Relaxed structures from a DFT study of the aqueous cleavage of the Si-O bond of Si(CH3)-O at a corner of the cage Si4O6, whose other corners bear H (a cluster model of a low-k organosilicate) by acid hydrolysis with H3O⁺; 3 further explicit waters

They can include metastable forms and fragments. Learned potentials proposed many of the starting structures.

The reactants' complex (1 C, 15 H, 10 O and 4 Si atoms, charge +1, singlet), relaxed in B3LYP-D4 in a continuum of water:
30
pbc="F F F"
C 0.885 2.754 0.631
Si 1.334 1.066 0.137
O 0.863 -0.116 1.228
Si 1.201 -1.706 0.893
O 0.498 -1.966 -0.597
Si 0.949 -0.971 -1.857
O 2.598 -1.076 -1.915
Si 3.463 -0.733 -0.539
O 2.829 -1.752 0.609
O 2.953 0.775 -0.089
O 0.631 0.56 -1.298
O -2.957 -0.068 0.245
O -2.338 -2.443 -0.527
O -2.053 1.447 -1.624
O -1.669 0.385 2.424
H -0.207 2.83 0.748
H 1.364 3.01 1.589
H 1.211 3.475 -0.134
H 0.741 -2.632 1.916
H 0.281 -1.288 -3.11
H 4.903 -0.854 -0.702
H -1.088 1.281 -1.628
H -2.724 -1.027 -0.035
H -2.454 0.14 1.114
H -1.361 -2.475 -0.552
H -2.607 -3.149 0.082
H -2.61 0.563 -0.486
H -2.153 2.396 -1.448
H -1.754 1.296 2.747
H -0.727 0.28 2.179

The products' complex (1 C, 15 H, 10 O and 4 Si atoms, charge +1, singlet), relaxed in B3LYP-D4 in a continuum of water:
30
pbc="F F F"
C -2.213 0.45 -2.857
Si -0.997 0.389 -1.491
O -0.058 -0.977 -1.601
Si 1.569 -1.155 -1.671
O 2.129 0.259 -2.332
Si 1.711 1.661 -1.556
O 2.274 1.473 -0.018
Si 2.475 0.1 0.872
O 2.175 -1.169 -0.139
O 1.381 0.085 2.092
O 0.071 1.66 -1.521
O -0.632 1.811 1.977
O -1.744 0.389 -0.03
O -1.996 -1.95 1.297
O 0.021 -2.076 2.678
H -2.798 1.382 -2.814
H -2.91 -0.4 -2.785
H -1.701 0.399 -3.831
H 1.97 -2.341 -2.419
H 2.252 2.858 -2.186
H 3.827 -0.006 1.415
H 0.65 0.77 2.099
H -1.167 1.896 2.784
H -2.795 -1.927 1.848
H -1.373 0.952 0.7
H 0.53 -2.867 2.424
H -0.373 2.717 1.739
H -1.976 -1.091 0.796
H 0.592 -1.267 2.47
H -0.893 -2.027 2.059

An intermediate (1 C, 15 H, 10 O and 4 Si atoms, charge +1, singlet), relaxed in B3LYP-D4 in a continuum of water:
30
pbc="F F F"
C -0.538 0.373 -2.448
Si 0.023 0.563 -0.701
O 1.004 1.811 -0.175
Si 1.906 1.707 1.192
O 0.868 1.088 2.338
Si 0.143 -0.383 2.057
O 1.394 -1.415 1.721
Si 2.38 -0.97 0.456
O 3.004 0.499 0.907
O 1.354 -0.671 -0.796
O -0.681 -0.198 0.639
O -1.824 2.531 2.087
O -1.734 -2.745 -0.474
O -1.57 1.839 -0.473
O 0.388 -2.861 -1.789
H -1.438 -0.262 -2.465
H -0.811 1.342 -2.89
H 0.235 -0.102 -3.067
H 2.521 2.963 1.598
H -0.695 -0.83 3.161
H 3.409 -1.963 0.168
H -2.219 3.396 2.282
H -0.955 2.544 2.522
H 0.839 -1.989 -1.498
H -1.619 -1.914 0.03
H -1.815 -3.446 0.193
H -1.554 2.632 -1.034
H -1.687 2.159 0.469
H 0.207 -2.807 -2.745
H -0.535 -2.889 -1.264
